Relaxed structures: Fm-3m Au(111) on Pbca ZnAs(100)

15 cells of Au(111) on 2 of ZnAs(100), with [13-4] along [011]; the film is strained by −0.3% and −0.7% in the plane and +0.8% along its normal. The learned potential PET-MAD placed the film on the substrate, for up to three pairs of terminations. DFT then relaxed up to 6 Å on each side of the interface, with the rest of the substrate held and the rest of the film rigid, and the same atoms of each slab alone.

The interface (As64Au75Zn64), relaxed in r2SCAN+rVV10:
203
Lattice="7.2148 7.5307 0 -7.2148 7.5307 0 0 0 48" pbc="T T F"
As -0.565 0.799 7.442
As -3.038 4.56 7.437
As 4.177 4.56 7.437
As -0.565 8.33 7.442
Zn 0.923 2.309 8.541
Zn -4.521 6.079 8.533
Zn 2.693 6.079 8.533
Zn 0.923 9.84 8.541
Zn -1.099 4.926 8.842
Zn -1.099 12.456 8.842
Zn -2.499 8.694 8.852
Zn 4.716 8.694 8.852
As 0.463 6.848 9.114
As -4.061 10.615 9.114
As 3.153 10.615 9.114
As 0.463 14.379 9.114
As -0.515 3.058 10.498
As -3.086 6.817 10.497
As 4.129 6.817 10.497
As -0.515 10.589 10.498
Zn 0.83 0.99 11.124
Zn -4.432 4.752 11.121
Zn 2.783 4.752 11.121
Zn 0.83 8.521 11.124
Zn -0.83 6.522 11.451
Zn -2.771 10.288 11.454
Zn 4.444 10.288 11.454
Zn -0.83 14.053 11.451
As 0.539 4.55 12.087
As -4.14 8.314 12.088
As 3.075 8.314 12.088
As 0.539 12.081 12.087
As -0.534 0.765 13.327
As -3.074 4.53 13.327
As 4.141 4.53 13.327
As -0.534 8.295 13.327
Zn 0.836 2.761 13.884
Zn -4.444 6.526 13.884
Zn 2.771 6.526 13.884
Zn 0.836 10.291 13.884
Zn -0.836 4.77 14.324
Zn -2.771 8.535 14.324
Zn 4.444 8.535 14.324
Zn -0.836 12.301 14.324
As 0.534 6.766 14.881
As -4.141 10.531 14.881
As 3.073 10.531 14.881
As 0.534 14.297 14.881
As -0.534 3.001 16.157
As -3.074 6.766 16.157
As 4.141 6.766 16.157
As -0.534 10.531 16.157
Zn 0.836 1.005 16.714
Zn -4.444 4.77 16.714
Zn 2.771 4.77 16.714
Zn 0.836 8.535 16.714
Zn -0.836 6.526 17.155
Zn -2.771 10.291 17.155
Zn 4.444 10.291 17.155
Zn -0.836 14.057 17.155
As 0.534 4.53 17.712
As -4.141 8.295 17.712
As 3.073 8.295 17.712
As 0.534 12.061 17.712
As -0.534 0.765 18.988
As -3.074 4.53 18.988
As 4.141 4.53 18.988
As -0.534 8.295 18.988
Zn 0.836 2.761 19.545
Zn -4.444 6.526 19.545
Zn 2.771 6.526 19.545
Zn 0.836 10.291 19.545
Zn -0.836 4.77 19.985
Zn -2.771 8.535 19.985
Zn 4.444 8.535 19.985
Zn -0.836 12.301 19.985
As 0.534 6.766 20.542
As -4.141 10.531 20.542
As 3.073 10.531 20.542
As 0.534 14.297 20.542
As -0.534 3.001 21.818
As -3.074 6.766 21.818
As 4.141 6.766 21.818
As -0.534 10.531 21.818
Zn 0.836 1.005 22.375
Zn -4.444 4.77 22.375
Zn 2.771 4.77 22.375
Zn 0.836 8.535 22.375
Zn -0.836 6.526 22.816
Zn -2.771 10.291 22.816
Zn 4.444 10.291 22.816
Zn -0.836 14.057 22.816
As 0.534 4.53 23.373
As -4.141 8.295 23.373
As 3.073 8.295 23.373
As 0.534 12.061 23.373
As -0.514 0.758 24.641
As -3.077 4.537 24.63
As 4.12 4.559 24.622
As -0.497 8.259 24.69
Zn 0.812 2.78 25.232
Zn -4.488 6.522 25.19
Zn 2.743 6.56 25.242
Zn 0.871 10.287 25.199
Zn -2.764 8.575 25.548
Zn -0.85 4.803 25.63
Zn 4.464 8.6 25.578
Zn -0.852 12.317 25.574
As -4.138 10.559 26.181
As 3.096 10.554 26.22
As 0.496 14.267 26.212
As 0.514 6.74 26.318
As -3.099 6.784 27.354
As 4.155 6.848 27.425
As -0.491 10.469 27.373
As -0.585 2.973 27.457
Zn -4.434 4.806 28.035
Zn 0.63 0.932 28.129
Zn 2.999 4.801 28.061
Zn 0.504 8.421 28.388
Zn -2.656 10.243 28.371
Zn -1.024 6.345 28.632
Zn -2.702 2.965 28.728
Zn 6.208 6.619 28.704
As -4.231 8.424 28.708
As 2.982 8.487 28.784
As 0.477 12.127 28.842
As 0.774 4.396 28.895
Au -2.903 5.178 30.226
Au 0.132 0.341 30.714
Au -1.257 8.017 30.656
Au 3.096 5.295 30.792
Au 1.582 7.71 30.844
Au 0.202 10.391 30.841
Au 1.48 2.909 30.902
Au 4.467 7.81 30.886
Au -2.761 10.424 30.918
Au -1.361 2.782 31.044
Au -0.202 5.429 31.03
Au -4.088 7.725 31.043
Au -1.324 12.864 31.002
Au 3.027 10.38 31.078
Au 1.624 12.884 31.119
Au -5.688 8.748 33.219
Au 0.12 8.719 33.215
Au 2.981 3.683 33.321
Au 1.542 6.188 33.263
Au 4.418 6.195 33.332
Au -1.371 6.261 33.33
Au 2.989 8.692 33.332
Au 5.872 8.691 33.334
Au -2.743 8.757 33.302
Au 0.113 13.781 33.342
Au -2.764 3.739 33.358
Au 0.099 3.717 33.361
Au -4.188 6.231 33.369
Au -1.321 11.221 33.352
Au 1.545 11.194 33.396
Au 0.109 2.07 35.703
Au -4.22 4.58 35.703
Au -1.334 4.58 35.703
Au 1.552 4.58 35.703
Au -5.662 7.091 35.703
Au -2.776 7.091 35.703
Au 0.109 7.091 35.703
Au 2.995 7.091 35.703
Au 5.881 7.091 35.703
Au -4.22 9.601 35.703
Au -1.333 9.601 35.703
Au 1.552 9.601 35.703
Au 4.438 9.601 35.703
Au -2.776 12.111 35.703
Au 0.109 12.111 35.703
Au 0.111 0.396 38.094
Au -1.332 2.906 38.094
Au 1.554 2.906 38.094
Au -2.775 5.416 38.094
Au 0.111 5.416 38.094
Au 2.997 5.416 38.094
Au -4.218 7.926 38.094
Au -1.332 7.926 38.094
Au 1.554 7.926 38.094
Au 4.44 7.926 38.094
Au -2.775 10.436 38.094
Au 0.111 10.436 38.094
Au 2.997 10.436 38.094
Au -1.332 12.947 38.094
Au 1.554 12.947 38.094
Au -2.773 3.747 40.544
Au 0.113 3.747 40.544
Au 2.999 3.747 40.544
Au -4.216 6.257 40.544
Au -1.33 6.257 40.544
Au 1.556 6.257 40.544
Au 4.442 6.257 40.544
Au -5.659 8.768 40.544
Au -2.773 8.768 40.544
Au 0.113 8.768 40.544
Au 2.999 8.768 40.544
Au 5.885 8.768 40.544
Au -1.33 11.278 40.544
Au 1.556 11.278 40.544
Au 0.113 13.788 40.544

The strained slab of Fm-3m Au(111) alone (Au75), relaxed in r2SCAN+rVV10:
75
Lattice="7.2148 7.5307 0 -7.2148 7.5307 0 0 0 23.04" pbc="T T F"
Au 0.104 0.294 6.756
Au -1.339 2.804 6.756
Au 1.547 2.805 6.756
Au -2.781 5.315 6.755
Au 0.104 5.315 6.755
Au 2.99 5.315 6.755
Au -4.225 7.825 6.756
Au -1.339 7.825 6.755
Au 1.547 7.825 6.755
Au 4.433 7.825 6.755
Au -2.782 10.335 6.756
Au 0.104 10.335 6.756
Au 2.99 10.335 6.756
Au -1.339 12.845 6.756
Au 1.547 12.845 6.756
Au -2.781 3.664 9.169
Au 0.104 3.663 9.169
Au 2.991 3.663 9.169
Au -4.224 6.174 9.169
Au -1.338 6.174 9.169
Au 1.548 6.173 9.169
Au 4.433 6.173 9.169
Au -5.667 8.684 9.169
Au -2.781 8.684 9.169
Au 0.105 8.684 9.169
Au 2.99 8.684 9.169
Au 5.876 8.684 9.169
Au -1.338 11.194 9.169
Au 1.547 11.194 9.169
Au 0.105 13.704 9.169
Au 0.105 2.026 11.527
Au -4.223 4.536 11.527
Au -1.337 4.536 11.527
Au 1.548 4.536 11.527
Au -5.666 7.046 11.527
Au -2.78 7.046 11.527
Au 0.105 7.046 11.527
Au 2.991 7.046 11.527
Au 5.877 7.046 11.527
Au -4.223 9.556 11.527
Au -1.337 9.556 11.527
Au 1.548 9.556 11.527
Au 4.434 9.556 11.527
Au -2.78 12.067 11.527
Au 0.105 12.067 11.527
Au 0.107 0.351 13.918
Au -1.336 2.861 13.918
Au 1.55 2.861 13.918
Au -2.779 5.372 13.918
Au 0.107 5.372 13.918
Au 2.993 5.372 13.918
Au -4.222 7.882 13.918
Au -1.336 7.882 13.918
Au 1.55 7.882 13.918
Au 4.436 7.882 13.918
Au -2.779 10.392 13.918
Au 0.107 10.392 13.918
Au 2.993 10.392 13.918
Au -1.336 12.902 13.918
Au 1.55 12.902 13.918
Au -2.777 3.703 16.369
Au 0.109 3.703 16.369
Au 2.995 3.703 16.369
Au -4.22 6.213 16.369
Au -1.334 6.213 16.369
Au 1.552 6.213 16.369
Au 4.438 6.213 16.369
Au -5.663 8.723 16.369
Au -2.777 8.723 16.369
Au 0.109 8.723 16.369
Au 2.995 8.723 16.369
Au 5.881 8.723 16.369
Au -1.334 11.234 16.369
Au 1.552 11.234 16.369
Au 0.109 13.744 16.369
